Relaxed surfaces of PbSc3N2 (P63/mmc)

Miller indices refer to the conventional cell with roughly a = 3.3 Å, c = 19.6 Å. A slab's termination, or an adsorbate's site, needn't be the most stable one. Unless it was free, the lattice is the bulk crystal's, which may come from another functional.

A (0001) slab (4 N, 2 Pb and 6 Sc atoms), relaxed in PBEsol with the first 5 atoms held:
12
Lattice="3.253 0 0 -1.6265 2.8172 0 0 0 32.0481" pbc="T T F"
Sc 1.627 0.939 12.279
Pb 0 0 14.776
Sc 1.627 0.939 17.273
N 0 1.878 18.36
Sc 0 0 19.687
Sc 0 1.878 7.452
N 1.627 0.939 8.538
Sc 0 0 9.868
N 0 1.878 11.203
N 1.627 0.939 21.007
Sc 0 1.878 22.118
Pb 0 0 24.821

A (10-10) slab (16 N, 8 Pb and 24 Sc atoms), relaxed in PBEsol with the first 24 atoms held:
48
Lattice="3.253 0 0 0 19.645 0 0 0 28.9861" pbc="T T F"
N 1.627 1.327 12.145
N 1.627 8.495 12.145
Sc 1.627 12.237 12.145
Sc 1.627 17.231 12.145
Sc 0 0 13.084
Pb 0 4.911 13.084
Sc 0 9.823 13.084
Pb 0 14.734 13.084
Sc 1.627 2.414 14.023
Sc 1.627 7.408 14.023
N 1.627 11.15 14.023
N 1.627 18.318 14.023
N 0 1.327 14.963
N 0 8.495 14.963
Sc 0 12.237 14.963
Sc 0 17.231 14.963
Sc 1.627 0 15.902
Pb 1.627 4.911 15.902
Sc 1.627 9.823 15.902
Pb 1.627 14.734 15.902
Sc 0 2.414 16.841
Sc 0 7.408 16.841
N 0 11.15 16.841
N 0 18.318 16.841
Pb 0 4.911 7.263
Sc 1.627 2.368 8.485
Sc 1.627 7.454 8.485
N 0 1.346 9.372
N 0 8.476 9.372
Pb 1.627 4.911 10.138
Sc 1.627 0.025 10.44
Sc 1.627 9.797 10.44
Sc 0 2.472 11.235
Sc 0 7.351 11.235
N 0 11.11 11.274
N 0 18.358 11.274
N 1.627 1.287 17.712
N 1.627 8.535 17.712
Sc 1.627 12.294 17.751
Sc 1.627 17.173 17.751
Sc 0 9.848 18.546
Sc 0 19.62 18.546
Pb 0 14.734 18.848
N 1.627 11.169 19.614
N 1.627 18.299 19.614
Sc 0 12.191 20.501
Sc 0 17.277 20.501
Pb 1.627 14.734 21.723

A (10-12) slab (16 N, 8 Pb and 24 Sc atoms), relaxed in PBEsol with the first 18 atoms held:
48
Lattice="3.253 0 0 0 20.437 0 0 0 27.9661" pbc="T T F"
N 0 19.642 12.092
Sc 1.627 10.468 12.392
Sc 0 7.888 12.629
Sc 1.627 18.107 12.629
Sc 1.627 5.309 12.866
N 0 16.572 13.166
Sc 1.627 15.268 13.769
N 1.627 8.905 13.898
Pb 1.627 2.391 13.983
Pb 0 12.609 13.983
N 0 6.095 14.068
Sc 0 20.169 14.197
N 1.627 18.865 14.8
Sc 0 9.691 15.1
Sc 1.627 7.112 15.337
Sc 0 17.33 15.337
Sc 0 4.532 15.574
N 1.627 15.796 15.874
Sc 1.627 6.925 7.649
Pb 1.627 3.944 8.138
N 0 7.657 8.697
Sc 0 1.234 8.855
N 1.627 0.013 9.423
Sc 1.627 8.609 10.108
Sc 0 18.885 10.087
Sc 0 6.02 10.151
N 1.627 17.405 10.531
Sc 0 16.077 11.047
Pb 0 3.205 11.121
Pb 1.627 13.326 11.129
N 0 9.565 11.27
N 1.627 6.857 11.367
Sc 1.627 0.56 11.533
Sc 0 14.44 16.433
N 0 8.143 16.599
N 1.627 5.435 16.696
Pb 0 1.674 16.838
Pb 1.627 11.795 16.845
Sc 1.627 19.36 16.919
N 0 18.032 17.435
Sc 1.627 8.98 17.815
Sc 0 6.391 17.858
Sc 1.627 16.552 17.879
N 0 14.988 18.543
Sc 1.627 13.766 19.111
N 1.627 7.343 19.27
Pb 0 11.056 19.828
Sc 0 8.075 20.317

A (10-11) slab (16 N, 8 Pb and 24 Sc atoms), relaxed in PBEsol with the first 24 atoms held:
48
Lattice="3.253 0 0 1.6265 19.846 0 0 0 28.9538" pbc="T T F"
N 3.253 10.504 12.054
Sc 1.627 19.046 12.33
N 1.627 7.743 12.607
Pb 3.253 4.062 13.027
Sc 1.627 11.446 13.138
N 3.253 17.599 13.071
Sc 1.627 1.457 13.602
Sc 3.253 8.923 13.725
Sc 1.627 16.39 13.847
Sc 1.627 6.4 14.311
N 3.253 0.247 14.378
Pb 3.253 13.785 14.422
N 1.627 10.104 14.843
Sc 3.253 18.646 15.119
N 3.253 7.343 15.395
Pb 1.627 3.662 15.816
Sc 3.253 11.047 15.926
N 1.627 17.199 15.86
Sc 3.253 1.057 16.391
Sc 1.627 8.523 16.513
Sc 3.253 15.99 16.635
Sc 3.253 6 17.1
Pb 1.627 13.385 17.21
N 3.253 19.693 17.166
Pb 3.253 4.91 7.264
Sc 1.627 2.23 8.114
N 3.253 1.094 8.847
Sc 1.627 7.251 8.829
Sc 3.253 19.482 9.711
N 3.253 8.126 9.852
Pb 1.627 4.501 10.111
N 1.627 18.077 10.346
Sc 3.253 1.928 10.855
Sc 3.253 16.826 11.038
Sc 1.627 9.324 11.089
Sc 3.253 6.761 11.538
Pb 1.627 14.119 11.484
N 1.627 0.661 11.595
N 3.253 9.714 17.615
Sc 1.627 18.274 17.764
N 1.627 6.989 18.112
N 3.253 16.789 18.636
Sc 1.627 10.73 18.69
Sc 3.253 8.173 19.107
Sc 1.627 15.635 19.336
Pb 3.253 13.057 20.344
N 1.627 9.306 20.36
Sc 3.253 10.186 21.292
